Relaxed structures: Ge0.875Sn0.125/Si0.15625Ge0.84375 on Si0.25Ge0.75(001)

Each layer is strained to the substrate's lattice, and an alloy is one quasirandom cell.

A superlattice of the two layers (Ge83Si8Sn5), relaxed in r2SCAN:
96
Lattice="7.9139 0 0 0 7.9139 0 0 0 34.5573" pbc="T T T"
Ge 3.982 3.922 0.741
Ge 7.891 3.979 0.747
Ge 3.972 0.032 0.777
Ge 7.905 7.886 0.77
Ge 1.973 3.972 2.127
Ge 5.943 3.964 2.216
Ge 1.972 7.896 2.188
Ge 5.948 7.898 2.225
Ge 1.896 2.006 3.526
Ge 6.024 1.975 3.625
Ge 2.001 5.902 3.624
Ge 5.918 5.928 3.687
Ge 0.052 1.999 5.084
Sn 3.911 1.994 5.098
Ge 0.028 5.91 5.063
Ge 3.932 5.902 5.139
Ge 0.105 7.898 6.462
Ge 0.028 3.97 6.556
Ge 3.83 7.833 6.592
Ge 3.939 4.017 6.686
Sn 5.963 0.048 7.996
Ge 5.978 3.935 8.013
Ge 1.944 3.99 8.096
Ge 1.927 7.872 8.085
Ge 1.896 1.974 9.475
Ge 6.031 2.077 9.549
Ge 1.953 5.931 9.601
Sn 5.93 5.865 9.696
Ge 0.028 2.002 11.046
Sn 3.942 2 11.056
Ge 0.103 5.923 11.149
Ge 3.83 5.914 11.175
Ge 0.023 0.008 12.508
Ge 0.049 3.957 12.546
Ge 3.932 7.853 12.621
Ge 3.906 4.016 12.674
Ge 5.977 3.992 13.983
Ge 1.94 7.906 14.023
Ge 5.971 7.879 13.968
Ge 1.931 3.969 14.085
Ge 1.886 1.962 15.432
Ge 6.022 1.972 15.351
Ge 5.969 5.942 15.473
Ge 1.946 5.955 15.515
Ge 7.89 1.943 16.911
Sn 3.976 1.976 16.903
Ge 3.972 5.943 16.906
Ge 7.899 5.969 16.971
Ge 7.9 3.938 18.343
Si 7.897 0.016 18.354
Ge 3.971 4.045 18.42
Ge 3.974 7.831 18.428
Ge 5.982 0.017 19.812
Ge 5.956 3.944 19.828
Ge 1.959 3.968 19.786
Ge 1.934 7.906 19.767
Ge 1.998 1.976 21.203
Si 5.922 1.977 21.215
Ge 1.937 5.94 21.212
Ge 5.978 5.94 21.227
Si 3.984 1.975 22.569
Ge 7.891 1.98 22.618
Ge 3.955 5.94 22.586
Ge 0.004 5.936 22.69
Si 0 0.016 24.018
Ge 3.962 0.031 23.982
Si 0 3.943 24.019
Ge 3.962 3.927 23.982
Ge 1.958 0.012 25.395
Ge 5.961 0.007 25.399
Ge 1.954 3.945 25.401
Ge 5.965 3.95 25.405
Ge 1.967 1.975 26.835
Ge 5.951 1.974 26.835
Ge 1.97 5.939 26.825
Ge 5.949 5.939 26.826
Ge 3.958 1.978 28.232
Ge 3.963 5.934 28.239
Ge 0.003 1.951 28.279
Ge -0.001 5.961 28.287
Si -0.001 0.009 29.681
Ge 3.96 0.007 29.656
Ge 3.963 3.948 29.661
Ge 7.912 3.946 29.69
Ge 1.961 0.007 31.065
Ge 5.954 0.036 31.074
Ge 1.992 3.946 31.095
Ge 5.926 3.92 31.112
Ge 2.004 1.968 32.53
Si 5.915 1.965 32.515
Ge 1.989 5.941 32.492
Ge 5.927 5.947 32.471
Si 3.993 1.964 33.898
Ge 7.88 1.97 33.909
Ge 3.97 5.948 33.92
Ge 7.903 5.939 33.878
